Relaxed surfaces of La3Rh2O7 (Cmc21)

Miller indices refer to the conventional cell with roughly a = 20.6 Å, b = 5.5 Å, c = 5.7 Å. A slab's termination, or an adsorbate's site, needn't be the most stable one. Unless it was free, the lattice is the bulk crystal's, which may come from another functional.

A (001) slab (12 La, 28 O and 8 Rh atoms, net moment 4 μB), relaxed in r2SCAN with the first 20 atoms held:
48
Lattice="5.4105 0 0 -2.7052 10.1034 0 0 0 27.171" pbc="T T F"
La 1.326 3.66 11.585
La -1.38 6.444 11.585
O 4.597 0 11.873
Rh 4.056 1.988 12.061
O 3.724 4.091 12.146
O 1.018 6.012 12.146
Rh 1.351 8.115 12.061
La 1.474 0 12.565
O 0.356 2.358 13.27
O 3.061 7.745 13.27
O 3.05 1.575 13.901
O 0.345 8.529 13.901
La 4.085 3.66 14.626
La 1.38 6.444 14.626
O 0.814 0 14.913
Rh 1.355 1.988 15.101
Rh -1.351 8.115 15.101
O 1.687 4.091 15.186
O -1.018 6.012 15.186
La 3.936 0 15.606
O 3.026 1.76 7.985
O 0.321 8.344 7.985
La 3.986 3.61 8.668
La 1.28 6.494 8.668
O 0.741 0 8.887
Rh 1.302 1.933 9.032
Rh -1.403 8.171 9.032
O 1.631 4.094 9.115
O -1.074 6.009 9.115
La 3.851 0 9.388
O -0.402 2.377 10.266
O 2.303 7.726 10.266
O 2.402 1.604 10.963
O -0.303 8.499 10.963
O -0.318 2.265 16.149
O 2.387 7.838 16.149
O 2.296 1.564 16.881
O -0.409 8.539 16.881
La 1.274 3.719 17.748
La -1.431 6.385 17.748
O 3.769 4.064 17.868
O 1.064 6.039 17.868
O 4.452 0 17.967
Rh 4.035 2.03 18.035
Rh 1.329 8.074 18.035
La 1.264 0 18.568
O 0.338 2.117 19.11
O 3.044 7.987 19.11
